Relaxed point defects in La2Pt2O7 (Fd-3m)

Each is one defect in a periodic cell, named by the atoms that it adds and removes. Nearby atoms may have rearranged, and its site needn't be the most stable one. Unless it was free, the lattice is the bulk crystal's, which may come from another functional.

Ca in place of one La atom (CaLa15O56Pt16, charge +1), loosely relaxed in r2SCAN:
88
Lattice="0 10.5404 0 -10.5404 0 0 0 0 10.5404" pbc="T T T"
Pt -7.879 2.636 0.028
La -2.622 2.63 0.019
La -10.539 5.276 0.022
O -1.308 9.232 0.84
O -6.565 3.957 0.908
O -7.019 1.345 1.345
O -0.832 1.313 1.313
O -3.976 4.413 1.33
O -6.112 6.609 1.263
O -1.757 6.602 1.33
O -3.9 8.79 1.293
O -9.186 9.68 1.317
O -4.044 1.41 1.412
O -9.174 3.507 1.36
O -9.138 6.538 1.382
O -6.558 9.266 1.741
O -1.306 3.949 1.772
Pt -7.878 0.027 2.637
La -2.619 0.017 2.634
Pt -10.515 2.637 2.637
Pt -2.638 5.268 2.622
La -10.536 7.934 2.598
Pt -5.252 7.939 2.582
La -5.284 2.665 2.665
La -7.858 5.318 2.711
O -9.175 1.357 3.501
O -3.993 6.56 3.459
O -6.654 7.141 3.772
O -3.51 3.903 3.9
O -1.323 6.116 3.94
O -4.393 9.243 3.908
O -1.302 9.238 3.944
O -6.564 0.902 3.956
O -1.305 1.766 3.95
O -9.659 3.951 3.954
O -8.744 9.306 4.004
O -9.324 6.658 4.341
O -3.977 1.332 4.406
O -7.242 5.073 5.08
Ca -4.973 5.212 5.191
Pt -7.918 7.892 5.161
La -2.645 7.875 5.229
La -10.535 0.023 5.275
Pt -2.641 2.624 5.267
La -7.851 2.712 5.318
Pt -0.016 5.262 5.262
Pt -5.258 10.518 5.26
O -1.326 3.941 6.124
O -7.185 6.14 6.144
O -6.538 9.112 6.095
O -9.136 1.384 6.534
O -3.975 6.543 6.539
O -6.112 1.26 6.61
O -1.759 1.332 6.601
O -4.005 3.471 6.551
O -0.876 6.575 6.574
O -9.191 8.732 6.574
O -3.926 9.664 6.562
O -9.326 4.347 6.659
O -1.295 9.214 7.02
O -6.67 3.762 7.156
La -10.534 2.599 7.933
Pt -5.255 2.582 7.939
Pt -7.922 5.161 7.896
La -2.649 5.227 7.872
Pt -10.531 7.885 7.883
La -5.191 7.888 7.889
La -7.881 10.505 7.872
Pt -2.611 10.522 7.894
O -9.192 6.576 8.725
O -3.9 1.295 8.78
O -6.541 6.086 9.116
O -1.307 0.835 9.231
O -4.395 3.909 9.241
O -1.305 3.941 9.239
O -1.297 7.013 9.21
O -9.663 9.207 9.206
O -6.552 9.197 9.199
O -3.483 9.184 9.183
O -6.558 1.734 9.268
O -8.747 4.005 9.31
O -9.185 1.317 9.674
O -3.925 6.561 9.658
Pt -5.258 5.261 10.519
La -7.881 7.871 10.504
Pt -2.611 7.895 10.52
Pt -10.51 10.533 10.533
La -5.25 10.531 10.532

Ca in place of one La atom (CaLa31O112Pt32, charge -1), relaxed in r2SCAN:
176
Lattice="-10.5404 0 10.5404 0 10.5404 10.5404 -10.5404 10.5404 0" pbc="T T T"
O -0.853 1.322 1.322
O -3.953 4.405 1.319
O -6.132 6.587 1.319
O -9.219 9.683 1.322
Pt -2.634 5.27 2.634
La -10.544 7.91 2.64
Pt -5.271 7.906 2.634
La -13.171 10.537 2.64
O -3.954 6.586 3.496
O -9.211 11.87 3.507
O -6.588 3.953 3.953
O -3.497 3.953 3.954
O -6.587 7.047 3.954
O -11.868 9.213 3.964
O -8.766 9.226 3.953
O -11.855 12.318 3.953
O -3.954 1.319 4.408
O -9.222 6.587 4.409
La -5.271 5.27 5.27
Pt 0 5.272 5.272
Pt -7.907 7.906 5.27
La -10.54 10.541 5.27
Pt -5.269 10.54 5.272
Pt -13.175 13.174 5.271
O -6.587 9.221 6.132
O -11.859 14.493 6.132
O -6.132 1.319 6.587
O -3.954 3.493 6.587
O -9.222 4.405 6.588
O -11.413 6.581 6.582
O -7.044 6.587 6.587
O -3.952 6.587 6.588
O -0.863 6.589 6.59
O -9.227 8.762 6.588
O -14.5 9.664 6.582
O -3.951 9.673 6.59
O -6.128 11.848 6.598
O -12.315 11.854 6.588
O -9.211 11.867 6.577
O -9.232 14.949 6.597
O -6.587 3.953 7.045
O -11.87 9.211 7.033
La -10.544 2.639 7.911
Pt -7.907 5.27 7.907
Pt -10.554 7.9 7.9
La -5.271 7.906 7.907
Pt 0.001 7.906 7.907
La -18.44 10.537 7.911
Pt -13.181 10.527 7.9
La -7.91 10.542 7.902
Pt -2.634 10.54 7.907
Pt -15.811 13.174 7.907
La -10.537 13.169 7.9
La -13.173 15.81 7.908
O -9.227 6.587 8.765
O -14.494 11.854 8.765
O -3.951 11.855 8.768
O -9.225 17.13 8.768
O -11.869 3.964 9.212
O -8.766 3.952 9.226
O -6.588 6.135 9.222
O -11.871 7.036 9.21
O -17.117 9.213 9.212
O -14.049 9.21 9.21
O -9.688 9.218 9.219
O -6.592 9.222 9.224
O -3.5 9.222 9.223
O -11.863 11.396 9.218
O -17.128 12.318 9.226
O -6.59 12.316 9.226
O -14.949 14.493 9.222
O -11.858 14.488 9.223
O -8.768 14.491 9.225
O -11.858 17.585 9.223
O -9.219 1.322 9.688
O -14.5 6.581 9.668
O -3.951 6.589 9.678
O -9.226 11.855 9.678
La -13.17 2.64 10.538
La -10.542 5.27 10.54
Pt -5.269 5.271 10.541
La -18.439 7.911 10.537
Pt -13.182 7.899 10.528
La -7.911 7.9 10.544
Pt -2.634 7.906 10.541
Pt -21.076 10.544 10.545
La -15.811 10.54 10.54
Pt -10.545 10.535 10.536
La -5.27 10.54 10.541
La -13.181 13.17 10.543
Pt -7.907 13.174 10.54
La -10.54 15.811 10.54
Pt -5.272 15.809 10.54
Pt -18.441 13.18 10.553
O -11.863 9.218 11.393
O -17.122 14.498 11.413
O -6.59 14.491 11.404
O -11.856 19.765 11.403
O -6.129 6.597 11.849
O -14.484 14.948 11.849
O -9.212 3.503 11.87
O -12.316 6.587 11.855
O -9.214 6.575 11.868
O -14.494 8.762 11.854
O -3.951 8.764 11.856
O -9.226 9.674 11.856
O -17.574 11.869 11.87
O -14.504 11.867 11.868
O -11.404 11.855 11.856
O -7.041 11.858 11.859
O -3.948 11.857 11.858
O -9.223 14.036 11.858
O -12.313 17.13 11.856
O -9.221 17.132 11.858
O -11.855 3.953 12.316
O -17.128 9.226 12.316
O -6.59 9.225 12.314
O -11.856 14.491 12.313
La -10.538 7.901 13.17
La -13.181 10.543 13.171
Pt -7.907 10.54 13.174
Pt -18.44 10.553 13.181
Pt -21.068 13.18 13.181
La -15.785 13.226 13.228
Pt -10.541 13.174 13.174
La -5.27 13.174 13.174
La -18.395 15.836 13.228
Pt -13.18 15.81 13.18
La -7.907 15.811 13.175
Pt -15.81 18.441 13.18
O -9.223 11.858 14.039
O -14.506 17.115 14.032
O -11.859 6.135 14.493
O -14.949 9.221 14.494
O -11.859 9.223 14.489
O -8.769 9.225 14.49
O -17.122 11.415 14.5
O -6.59 11.406 14.491
O -11.856 12.316 14.491
O -20.209 14.498 14.5
O -17.089 14.532 14.531
O -14.032 14.503 14.505
O -9.678 14.491 14.491
O -11.85 16.671 14.484
O -17.117 17.592 14.505
O -14.953 19.772 14.484
O -9.233 6.598 14.953
O -14.484 11.848 14.953
La -13.174 7.907 15.81
La -10.541 10.54 15.811
Pt -5.272 10.54 15.809
La -18.391 13.228 15.839
Pt -13.18 13.178 15.811
La -7.908 13.173 15.811
Ca -15.808 15.812 15.804
Pt -10.541 15.809 15.809
Pt -18.442 18.442 15.811
La -13.227 18.394 15.785
O -11.849 14.482 16.669
O -17.138 19.772 16.668
O -9.225 8.764 17.13
O -12.313 11.855 17.131
O -9.223 11.857 17.133
O -14.506 14.027 17.116
O -17.59 17.116 17.116
O -14.532 17.088 17.088
O -11.859 9.222 17.583
O -17.117 14.504 17.591
Pt -15.811 13.179 18.442
Pt -18.442 15.81 18.441
La -13.23 15.782 18.393
La -15.839 18.392 18.392
O -11.856 11.406 19.766
O -14.953 14.483 19.773
O -17.138 16.671 19.772
O -20.218 19.765 19.766
